Relaxed structures from a DFT study of H2 adsorbed on Si-terminated hexagonal MoSi2(10-11)

They can include metastable forms and reference structures, such as a clean host or a free molecule. Learned potentials proposed many of the starting structures, and made any amorphous part.

A slab (H2Mo18Si42), relaxed in rev-vdW-DF2 with the first 27 atoms held:
62
Lattice="10.3614 0 0 -1.1248 10.3002 0 0 0 22.5" pbc="T T F"
Si 4.466 0.665 6
Si 9.451 2.389 6.018
Si 7.545 4.098 6
Si 2.169 5.822 6.018
Si 0.262 7.532 6
Si 5.248 9.255 6.018
Si 1.502 1.751 6.596
Si 4.58 5.184 6.596
Si 7.659 8.617 6.596
Si 7.383 1.099 7.139
Mo 5.476 2.832 7.148
Si 0.1 4.532 7.139
Mo 8.555 6.265 7.148
Si 3.179 7.965 7.139
Mo 1.273 9.699 7.148
Mo 9.818 0.487 7.717
Mo 2.536 3.92 7.717
Mo 5.614 7.354 7.717
Si 3.408 1.566 8.296
Mo 8.417 3.292 8.287
Si 6.487 4.999 8.296
Mo 1.134 6.726 8.287
Si -0.796 8.433 8.296
Mo 4.213 10.159 8.287
Si 0.491 2.657 8.839
Si 3.57 6.09 8.839
Si 6.649 9.524 8.839
Si 1.391 0.373 9.373
Si 6.364 2.105 9.431
Si 4.47 3.806 9.373
Si 9.443 5.538 9.431
Si 7.549 7.24 9.373
Si 2.16 8.972 9.43
Si 8.768 1.481 10.085
Si 1.486 4.914 10.084
Si 4.564 8.348 10.085
Mo 2.342 2.558 10.477
Mo 5.421 5.992 10.477
Mo 8.5 9.425 10.477
Si 4.275 0.841 10.591
Si 7.353 4.274 10.59
Si 0.071 7.708 10.59
Mo 6.704 0.192 11.181
Mo 9.782 3.625 11.181
Mo 2.5 7.058 11.177
Mo 5.259 3.055 11.615
Mo 8.338 6.488 11.615
Mo 1.056 9.921 11.615
Si 0.319 1.281 11.832
Si 3.396 4.715 11.833
Si 6.475 8.147 11.83
Si 7.659 2.407 12.232
Si 0.378 5.84 12.231
Si 3.456 9.271 12.232
Si 8.777 0.02 12.827
Si 3.226 1.739 12.825
Si 1.495 3.455 12.828
Si 6.305 5.173 12.825
Si 4.57 6.887 12.827
Si 9.385 8.607 12.825
H 1.601 7.583 15.108
H 1.751 7.27 15.776

A slab (H2Mo18Si42), relaxed in rev-vdW-DF2 with the first 27 atoms held:
62
Lattice="10.3614 0 0 -1.1248 10.3002 0 0 0 22.5" pbc="T T F"
Si 4.466 0.665 6
Si 9.451 2.389 6.018
Si 7.545 4.098 6
Si 2.169 5.822 6.018
Si 0.262 7.532 6
Si 5.248 9.255 6.018
Si 1.502 1.751 6.596
Si 4.58 5.184 6.596
Si 7.659 8.617 6.596
Si 7.383 1.099 7.139
Mo 5.476 2.832 7.148
Si 0.1 4.532 7.139
Mo 8.555 6.265 7.148
Si 3.179 7.965 7.139
Mo 1.273 9.699 7.148
Mo 9.818 0.487 7.717
Mo 2.536 3.92 7.717
Mo 5.614 7.354 7.717
Si 3.408 1.566 8.296
Mo 8.417 3.292 8.287
Si 6.487 4.999 8.296
Mo 1.134 6.726 8.287
Si -0.796 8.433 8.296
Mo 4.213 10.159 8.287
Si 0.491 2.657 8.839
Si 3.57 6.09 8.839
Si 6.649 9.524 8.839
Si 1.392 0.373 9.373
Si 6.364 2.105 9.43
Si 4.47 3.806 9.373
Si 9.443 5.538 9.431
Si 7.549 7.24 9.373
Si 2.16 8.971 9.431
Si 8.768 1.481 10.085
Si 1.486 4.914 10.085
Si 4.565 8.347 10.084
Mo 2.343 2.558 10.477
Mo 5.421 5.992 10.478
Mo 8.5 9.425 10.477
Si 4.274 0.841 10.59
Si 7.353 4.274 10.591
Si 0.071 7.708 10.59
Mo 6.703 0.191 11.177
Mo 9.783 3.625 11.181
Mo 2.5 7.058 11.181
Mo 5.26 3.054 11.615
Mo 8.338 6.488 11.615
Mo 1.056 9.922 11.615
Si 0.317 1.28 11.83
Si 3.397 4.714 11.831
Si 6.475 8.148 11.832
Si 7.659 2.404 12.233
Si 0.377 5.84 12.232
Si 3.457 9.274 12.231
Si 8.773 0.021 12.827
Si 3.227 1.74 12.825
Si 1.494 3.453 12.826
Si 6.305 5.172 12.826
Si 4.574 6.888 12.828
Si 9.383 8.607 12.825
H 5.799 0.758 15.101
H 5.97 0.399 15.739

A slab (H2Mo18Si42), relaxed in rev-vdW-DF2 with the first 27 atoms held:
62
Lattice="10.3614 0 0 -1.1248 10.3002 0 0 0 22.5" pbc="T T F"
Si 4.466 0.665 6
Si 9.451 2.389 6.018
Si 7.545 4.098 6
Si 2.169 5.822 6.018
Si 0.262 7.532 6
Si 5.248 9.255 6.018
Si 1.502 1.751 6.596
Si 4.58 5.184 6.596
Si 7.659 8.617 6.596
Si 7.383 1.099 7.139
Mo 5.476 2.832 7.148
Si 0.1 4.532 7.139
Mo 8.555 6.265 7.148
Si 3.179 7.965 7.139
Mo 1.273 9.699 7.148
Mo 9.818 0.487 7.717
Mo 2.536 3.92 7.717
Mo 5.614 7.354 7.717
Si 3.408 1.566 8.296
Mo 8.417 3.292 8.287
Si 6.487 4.999 8.296
Mo 1.134 6.726 8.287
Si -0.796 8.433 8.296
Mo 4.213 10.159 8.287
Si 0.491 2.657 8.839
Si 3.57 6.09 8.839
Si 6.649 9.524 8.839
Si 1.391 0.373 9.373
Si 6.364 2.105 9.431
Si 4.471 3.806 9.373
Si 9.443 5.539 9.43
Si 7.549 7.24 9.373
Si 2.16 8.972 9.431
Si 8.768 1.481 10.084
Si 1.486 4.915 10.085
Si 4.565 8.348 10.085
Mo 2.343 2.559 10.477
Mo 5.421 5.992 10.477
Mo 8.5 9.425 10.477
Si 4.274 0.841 10.59
Si 7.353 4.274 10.59
Si 0.071 7.707 10.591
Mo 6.704 0.191 11.181
Mo 9.782 3.625 11.177
Mo 2.5 7.058 11.181
Mo 5.259 3.055 11.615
Mo 8.338 6.487 11.615
Mo 1.055 9.921 11.615
Si 0.317 1.282 11.832
Si 3.396 4.714 11.83
Si 6.476 8.148 11.832
Si 7.66 2.407 12.231
Si 0.377 5.838 12.233
Si 3.455 9.274 12.232
Si 8.778 0.021 12.828
Si 3.226 1.74 12.825
Si 1.491 3.454 12.827
Si 6.306 5.173 12.824
Si 4.573 6.887 12.827
Si 9.384 8.605 12.825
H 8.857 4.196 15.1
H 9.021 3.831 15.737

A slab (H2Mo18Si42), relaxed in rev-vdW-DF2 with the first 27 atoms held:
62
Lattice="10.3614 0 0 -1.1248 10.3002 0 0 0 22.5" pbc="T T F"
Si 4.466 0.665 6
Si 9.451 2.389 6.018
Si 7.545 4.098 6
Si 2.169 5.822 6.018
Si 0.262 7.532 6
Si 5.248 9.255 6.018
Si 1.502 1.751 6.596
Si 4.58 5.184 6.596
Si 7.659 8.617 6.596
Si 7.383 1.099 7.139
Mo 5.476 2.832 7.148
Si 0.1 4.532 7.139
Mo 8.555 6.265 7.148
Si 3.179 7.965 7.139
Mo 1.273 9.699 7.148
Mo 9.818 0.487 7.717
Mo 2.536 3.92 7.717
Mo 5.614 7.354 7.717
Si 3.408 1.566 8.296
Mo 8.417 3.292 8.287
Si 6.487 4.999 8.296
Mo 1.134 6.726 8.287
Si -0.796 8.433 8.296
Mo 4.213 10.159 8.287
Si 0.491 2.657 8.839
Si 3.57 6.09 8.839
Si 6.649 9.524 8.839
Si 1.391 0.373 9.373
Si 6.364 2.105 9.431
Si 4.47 3.806 9.373
Si 9.443 5.539 9.43
Si 7.549 7.24 9.373
Si 2.16 8.972 9.431
Si 8.768 1.481 10.084
Si 1.486 4.915 10.085
Si 4.565 8.348 10.085
Mo 2.342 2.559 10.477
Mo 5.421 5.992 10.477
Mo 8.5 9.425 10.477
Si 4.274 0.841 10.59
Si 7.353 4.274 10.59
Si 0.071 7.707 10.591
Mo 6.703 0.192 11.181
Mo 9.782 3.625 11.177
Mo 2.5 7.058 11.181
Mo 5.259 3.055 11.615
Mo 8.338 6.488 11.615
Mo 1.055 9.922 11.615
Si 0.317 1.282 11.833
Si 3.396 4.714 11.83
Si 6.476 8.148 11.832
Si 7.66 2.407 12.23
Si 0.377 5.838 12.233
Si 3.455 9.274 12.232
Si 8.777 0.022 12.828
Si 3.226 1.74 12.825
Si 1.491 3.454 12.827
Si 6.305 5.173 12.825
Si 4.572 6.887 12.826
Si 9.384 8.606 12.825
H 8.803 4.176 15.124
H 9.011 3.789 15.735

A slab (H2Mo18Si42), relaxed in rev-vdW-DF2 with the first 27 atoms held:
62
Lattice="10.3614 0 0 -1.1248 10.3002 0 0 0 22.5" pbc="T T F"
Si 4.466 0.665 6
Si 9.451 2.389 6.018
Si 7.545 4.098 6
Si 2.169 5.822 6.018
Si 0.262 7.532 6
Si 5.248 9.255 6.018
Si 1.502 1.751 6.596
Si 4.58 5.184 6.596
Si 7.659 8.617 6.596
Si 7.383 1.099 7.139
Mo 5.476 2.832 7.148
Si 0.1 4.532 7.139
Mo 8.555 6.265 7.148
Si 3.179 7.965 7.139
Mo 1.273 9.699 7.148
Mo 9.818 0.487 7.717
Mo 2.536 3.92 7.717
Mo 5.614 7.354 7.717
Si 3.408 1.566 8.296
Mo 8.417 3.292 8.287
Si 6.487 4.999 8.296
Mo 1.134 6.726 8.287
Si -0.796 8.433 8.296
Mo 4.213 10.159 8.287
Si 0.491 2.657 8.839
Si 3.57 6.09 8.839
Si 6.649 9.524 8.839
Si 1.392 0.373 9.373
Si 6.364 2.105 9.43
Si 4.47 3.807 9.373
Si 9.443 5.538 9.431
Si 7.549 7.24 9.373
Si 2.16 8.971 9.431
Si 8.768 1.481 10.085
Si 1.486 4.915 10.085
Si 4.564 8.347 10.084
Mo 2.343 2.558 10.477
Mo 5.421 5.992 10.478
Mo 8.5 9.425 10.477
Si 4.274 0.841 10.59
Si 7.353 4.274 10.591
Si 0.071 7.708 10.59
Mo 6.703 0.192 11.176
Mo 9.783 3.625 11.181
Mo 2.5 7.058 11.181
Mo 5.26 3.054 11.614
Mo 8.338 6.488 11.615
Mo 1.056 9.922 11.615
Si 0.317 1.28 11.83
Si 3.397 4.714 11.832
Si 6.475 8.149 11.832
Si 7.659 2.403 12.233
Si 0.377 5.84 12.232
Si 3.457 9.273 12.231
Si 8.773 0.02 12.827
Si 3.227 1.74 12.824
Si 1.494 3.453 12.826
Si 6.305 5.172 12.825
Si 4.574 6.889 12.828
Si 9.384 8.607 12.825
H 5.705 0.874 15.214
H 5.992 0.313 15.623
